Relaxed point defects in KCu7S4 (P1)

Each is one defect in a periodic cell, named by the atoms that it adds and removes. Nearby atoms may have rearranged, and its site needn't be the most stable one. Unless it was free, the lattice is the bulk crystal's, which may come from another functional.

One Cu vacancy (Cu41K6S24), relaxed in r2SCAN:
71
Lattice="3.9841 -6.9892 7.0534 -3.6357 -7.2919 -7.0989 0.3153 -7.6884 -21.2809" pbc="T T T"
Cu -1.517 -15.407 -24.799
Cu -1.616 -12.582 -23.998
Cu -1.177 -17.813 -23.913
Cu -1.289 -10.759 -22.154
K -1.499 -14.797 -21.22
K 0.317 -7.708 -21.197
S 0.405 -17.203 -20.034
S -1.489 -10.092 -19.972
Cu 0.724 -19.234 -18.91
S 0.358 -13.449 -18.94
Cu -1.529 -12.109 -18.9
Cu 0.446 -10.213 -18.551
Cu 0.468 -15.185 -17.571
Cu 0.239 -12.443 -16.93
Cu 0.458 -17.62 -16.698
Cu -1.374 -10.501 -16.724
S 2.379 -16.057 -16.632
S 0.251 -8.867 -16.628
S 0.543 -19.589 -15.597
S -1.739 -12.386 -15.591
S 2.132 -12.401 -15.624
Cu -3.283 -10.475 -14.996
Cu 0.609 -10.521 -15.018
K 0.453 -14.71 -14.146
Cu 0.525 -18.452 -13.671
Cu 2.541 -11.555 -13.607
Cu -1.329 -11.467 -13.603
S 0.205 -9.888 -12.826
S -1.444 -13.253 -11.92
S 2.409 -13.257 -11.859
Cu 0.548 -11.982 -11.891
S 0.186 -6.1 -11.846
Cu 0.682 -17.029 -11.496
Cu 2.166 -9.947 -11.492
Cu -1.733 -9.841 -11.531
Cu 0.31 -8.039 -10.685
Cu 2.299 -15.133 -10.635
Cu -1.653 -12.295 -9.911
Cu 2.299 -12.213 -9.859
Cu 0.044 -5.106 -9.839
S 0.377 -15.799 -9.57
S 2.189 -8.741 -9.572
S -1.715 -8.436 -9.638
Cu -0.48 -10.204 -9.151
S 0.348 -12.173 -8.599
Cu 1.901 -10.373 -8.015
K 2.263 -14.452 -7.072
K 0.212 -7.353 -7.034
Cu -0.151 -11.17 -6.649
S 2.309 -9.778 -5.838
S -1.572 -9.639 -5.668
S -0.077 -2.539 -5.723
S 0.273 -13.023 -4.818
Cu 0.348 -4.609 -4.795
Cu 2.229 -11.804 -4.75
S -1.668 -5.843 -4.739
Cu 0.546 -9.799 -4.36
Cu 0.237 -14.958 -3.653
Cu 2.06 -7.778 -3.51
Cu 0.147 -12.055 -2.793
Cu 2.435 -10.163 -2.6
S 0.131 -8.479 -2.502
Cu 0.573 -2.923 -2.288
S 2.03 -12.035 -1.457
S 0.048 -4.909 -1.466
Cu 0.487 -10.157 -0.925
K 2.033 -7.149 0.017
Cu 0.82 -3.672 0.177
Cu 2.378 -11.148 0.571
Cu 1.927 -4.502 2.409
Cu 1.932 -9.469 2.675
